Relaxed point defects in BBe3Hg3Cu3Al2Te12 (I-4)

Each is one defect in a periodic cell, named by the atoms that it adds and removes. Nearby atoms may have rearranged, and its site needn't be the most stable one. Unless it was free, the lattice is the bulk crystal's, which may come from another functional.

One interstitial H atom (Al8B4Be12Cu12HHg12Te48, charge +1), loosely relaxed in r2SCAN:
97
Lattice="0 11.887 0 11.887 5.9435 0 2.9717 -2.9717 -18.3273" pbc="T T T"
Te 4.346 -1.582 -17.117
Te 7.423 1.683 -17.068
Te 4.468 4.268 -17.062
Te 10.405 4.28 -17.075
Te 7.473 7.557 -17.068
Te 13.381 7.59 -17.085
Te 10.428 10.205 -17.059
Te 13.337 13.551 -17.076
H 5.641 9.061 -16.891
Cu 5.963 2.991 -15.442
Cu 11.862 2.963 -15.446
Hg 2.957 5.94 -15.429
Cu 6.04 8.861 -15.36
Cu 11.921 8.902 -15.439
Hg 8.945 11.902 -15.437
Hg 8.999 5.887 -15.31
Hg 2.82 0.154 -15.172
Te 4.502 7.582 -13.757
Te 13.33 10.243 -13.752
Te 4.569 1.687 -13.719
Te 7.37 4.294 -13.731
Te 13.278 4.256 -13.728
Te 10.492 7.606 -13.735
Te 7.406 10.272 -13.738
Te 10.457 13.53 -13.746
Be 2.984 2.995 -12.295
Be 8.917 2.962 -12.301
Al 5.95 5.955 -12.252
Be 2.979 8.91 -12.3
Be 8.929 8.917 -12.301
Al 11.893 11.884 -12.261
Al 11.884 5.942 -12.226
Al 5.949 11.88 -12.232
Te 7.622 1.459 -10.818
Te 4.277 4.497 -10.819
Te 10.206 4.473 -10.82
Te 7.623 7.417 -10.832
Te 13.574 7.414 -10.829
Te 4.27 10.415 -10.827
Te 10.222 10.424 -10.827
Te 13.561 13.351 -10.829
Cu 2.975 -0.003 -9.173
Hg 5.946 2.976 -9.164
Cu 2.968 5.947 -9.164
Cu 8.909 5.941 -9.171
Hg 5.949 8.913 -9.156
Hg 11.89 8.912 -9.159
Cu 8.92 11.879 -9.168
Hg 11.89 14.857 -9.159
Te 4.436 1.295 -7.521
Te 1.507 4.649 -7.515
Te 7.451 4.651 -7.513
Te 4.431 7.241 -7.515
Te 10.374 7.236 -7.519
Te 1.508 10.595 -7.519
Te 7.452 10.594 -7.514
Te 10.378 13.179 -7.516
Al 2.971 2.97 -6.094
Al 2.971 8.921 -6.09
Al 8.913 8.913 -6.091
Al 8.912 14.855 -6.091
Be 5.939 5.944 -6.034
Be 11.885 5.944 -6.035
Be 5.942 11.89 -6.032
Be 11.884 11.886 -6.032
Te 1.319 1.549 -4.607
Te 4.62 4.397 -4.605
Te 10.565 4.393 -4.606
Te 1.318 7.497 -4.609
Te 7.253 7.497 -4.608
Te 4.619 10.348 -4.599
Te 10.559 10.341 -4.603
Te 7.26 13.436 -4.6
Hg 8.879 5.914 -2.996
Hg 2.98 5.961 -2.987
Hg 2.965 11.891 -2.969
Hg 8.918 11.897 -2.974
Cu 5.928 2.97 -2.917
Cu 5.939 8.922 -2.921
Cu 11.879 8.915 -2.927
Cu 11.882 14.856 -2.92
Te 7.232 4.447 -1.294
Te 1.301 4.46 -1.318
Te 4.634 7.443 -1.303
Te 10.549 7.433 -1.331
Te 1.294 10.393 -1.294
Te 7.246 10.402 -1.301
Te 4.626 13.382 -1.282
Te 10.583 13.376 -1.293
Be 2.994 3.042 -0.065
B 11.829 5.923 -0.062
B 0.015 5.949 -0.024
B 5.935 5.95 -0.024
Be 2.949 8.885 -0.029
Be 8.898 8.903 -0.036
B 5.958 11.904 -0.017
Be 8.905 14.849 -0.025

One interstitial H atom (Al8B4Be12Cu12HHg12Te48, charge -1), loosely relaxed in r2SCAN:
97
Lattice="0 11.887 0 11.887 5.9435 0 2.9717 -2.9717 -18.3273" pbc="T T T"
Be 11.635 11.675 -18.261
H 14.655 14.7 -17.526
Te 4.806 -1.368 -17.067
Te 4.471 4.303 -17.058
Te 10.466 4.304 -17.07
Te 7.365 7.566 -17.057
Te 7.484 1.77 -17.049
Te 13.389 7.653 -17.049
Te 10.281 10.072 -17.034
Te 12.763 13.123 -16.859
Hg 2.819 5.93 -15.484
Hg 2.997 -0.014 -15.443
Cu 5.921 2.996 -15.415
Hg 8.923 5.919 -15.428
Cu 11.877 8.897 -15.396
Cu 5.978 8.951 -15.421
Hg 8.92 11.89 -15.422
Cu 11.699 2.912 -15.323
Te 13.295 4.266 -13.828
Te 4.456 7.581 -13.847
Te 4.499 1.647 -13.725
Te 7.356 4.307 -13.729
Te 10.439 7.566 -13.73
Te 7.379 10.241 -13.709
Te 13.298 10.194 -13.67
Te 10.332 13.517 -13.615
Be 2.953 8.902 -12.373
Al 5.922 -0.005 -12.25
Be 2.948 2.945 -12.269
Al 11.89 5.908 -12.292
Al 5.894 5.976 -12.315
Be 8.906 8.907 -12.288
Be 8.829 2.963 -12.228
Al 11.862 11.866 -12.239
Te 4.24 10.4 -10.852
Te 7.554 1.454 -10.763
Te 4.25 4.506 -10.838
Te 10.198 4.488 -10.825
Te 7.577 7.402 -10.841
Te 13.545 7.363 -10.812
Te 10.193 10.408 -10.793
Te 13.553 13.362 -10.848
Cu 2.974 -0.023 -9.163
Cu 2.971 5.973 -9.172
Cu 8.905 5.962 -9.178
Hg 5.93 8.928 -9.174
Hg 11.893 8.91 -9.168
Hg 11.892 14.876 -9.189
Hg 5.897 3.015 -9.149
Cu 8.907 11.884 -9.148
Te 4.422 1.3 -7.51
Te 1.502 4.67 -7.523
Te 7.453 4.66 -7.514
Te 4.442 7.249 -7.496
Te 10.373 7.249 -7.511
Te 1.505 10.591 -7.502
Te 7.452 10.578 -7.504
Te 10.378 13.212 -7.524
Al 2.957 2.986 -6.093
Al 8.924 2.996 -6.076
Al 2.974 8.925 -6.072
Al 8.913 8.908 -6.057
Be 5.969 5.957 -6.008
Be 11.885 5.963 -6.02
Be 5.956 11.898 -6.039
Be 11.883 11.925 -6.033
Te 1.332 1.56 -4.598
Te 4.608 4.411 -4.615
Te 10.556 4.435 -4.584
Te 1.308 7.535 -4.58
Te 4.66 10.338 -4.619
Te 10.561 10.382 -4.622
Te 7.289 13.434 -4.61
Te 7.337 7.436 -4.547
Cu 5.944 2.979 -2.963
Hg 3.001 6.009 -2.969
Cu 11.914 8.996 -2.951
Hg 3.001 11.865 -2.975
Cu 5.983 8.901 -2.944
Hg 8.944 11.916 -2.909
Cu 11.871 14.929 -2.863
Hg 9.02 5.921 -2.753
Te 7.189 4.442 -1.289
Te 1.348 4.507 -1.313
Te 4.65 7.487 -1.289
Te 10.705 7.545 -1.261
Te 7.258 10.367 -1.298
Te 1.342 10.482 -1.255
Te 4.675 13.374 -1.32
Te 10.579 13.411 -1.255
B 0.413 0.383 -0.032
Be 3.146 3.158 -0.044
B 0.026 5.977 -0.021
B 5.977 6.01 -0.016
Be 2.952 8.946 -0.02
Be 8.991 8.958 -0.012
B 5.877 11.804 -0.014

One interstitial H atom (Al8B4Be12Cu12HHg12Te48, atomic moments summing to 0.5 μB), loosely relaxed in r2SCAN:
97
Lattice="0 11.887 0 11.887 5.9435 0 2.9717 -2.9717 -18.3273" pbc="T T T"
Te 4.362 -1.494 -17.167
Te 7.427 1.687 -17.076
Te 4.487 4.28 -17.072
Te 10.439 4.303 -17.08
Te 7.457 7.549 -17.068
Te 13.375 7.58 -17.088
Te 10.449 10.208 -17.071
Te 13.295 13.515 -17.084
H 5.523 9.02 -16.884
Hg 2.95 5.939 -15.461
Hg 8.949 11.901 -15.473
Cu 5.965 2.988 -15.449
Cu 11.858 2.956 -15.449
Hg 8.978 5.894 -15.352
Cu 6.049 8.872 -15.365
Cu 11.922 8.894 -15.444
Hg 2.847 0.125 -15.209
Te 4.498 7.584 -13.764
Te 13.335 10.238 -13.752
Te 4.564 1.686 -13.721
Te 13.287 4.247 -13.732
Te 7.374 4.29 -13.734
Te 10.477 7.602 -13.741
Te 7.421 10.271 -13.739
Te 10.445 13.529 -13.744
Be 2.982 2.989 -12.297
Be 8.914 2.961 -12.299
Al 5.949 5.955 -12.268
Be 2.98 8.904 -12.3
Be 8.932 8.915 -12.298
Al 11.892 11.883 -12.274
Al 11.885 5.94 -12.25
Al 5.952 11.879 -12.247
Te 7.618 1.456 -10.817
Te 4.277 4.499 -10.824
Te 10.21 4.478 -10.824
Te 7.621 7.411 -10.832
Te 13.571 7.404 -10.832
Te 4.27 10.419 -10.83
Te 10.225 10.427 -10.825
Te 13.559 13.346 -10.83
Cu 2.975 -0.004 -9.171
Hg 5.944 2.979 -9.165
Cu 2.968 5.945 -9.165
Cu 8.911 5.94 -9.171
Hg 5.95 8.914 -9.159
Hg 11.892 8.91 -9.163
Cu 8.919 11.879 -9.167
Hg 11.889 14.859 -9.162
Te 4.434 1.298 -7.519
Te 1.511 4.645 -7.515
Te 7.453 4.65 -7.512
Te 4.427 7.243 -7.517
Te 10.374 7.237 -7.517
Te 1.511 10.594 -7.515
Te 7.454 10.593 -7.511
Te 10.375 13.181 -7.517
Al 2.969 2.969 -6.082
Al 2.972 8.922 -6.08
Al 8.913 8.913 -6.082
Al 8.913 14.857 -6.082
Be 5.936 5.945 -6.035
Be 11.885 5.945 -6.031
Be 5.941 11.892 -6.03
Be 11.886 11.887 -6.035
Te 1.323 1.542 -4.601
Te 4.615 4.403 -4.605
Te 10.561 4.4 -4.604
Te 1.323 7.487 -4.61
Te 7.252 7.493 -4.61
Te 10.56 10.347 -4.606
Te 4.612 10.359 -4.599
Te 7.263 13.434 -4.599
Hg 8.878 5.921 -2.965
Cu 5.931 2.977 -2.917
Hg 2.981 5.963 -2.95
Cu 5.937 8.927 -2.923
Cu 11.879 8.917 -2.922
Hg 2.96 11.89 -2.922
Hg 8.923 11.9 -2.947
Cu 11.883 14.853 -2.923
Te 1.314 4.446 -1.305
Te 7.237 4.441 -1.285
Te 10.545 7.44 -1.323
Te 4.635 7.462 -1.293
Te 1.294 10.373 -1.287
Te 7.255 10.391 -1.298
Te 4.639 13.392 -1.278
Te 10.583 13.386 -1.285
Be 3.032 3.05 -0.029
B 0.02 5.949 -0.023
B 11.808 5.909 -0.047
B 5.952 5.968 -0.019
Be 2.953 8.896 -0.015
Be 8.909 8.911 -0.027
B 5.964 11.898 -0.014
Be 8.894 14.842 -0.007
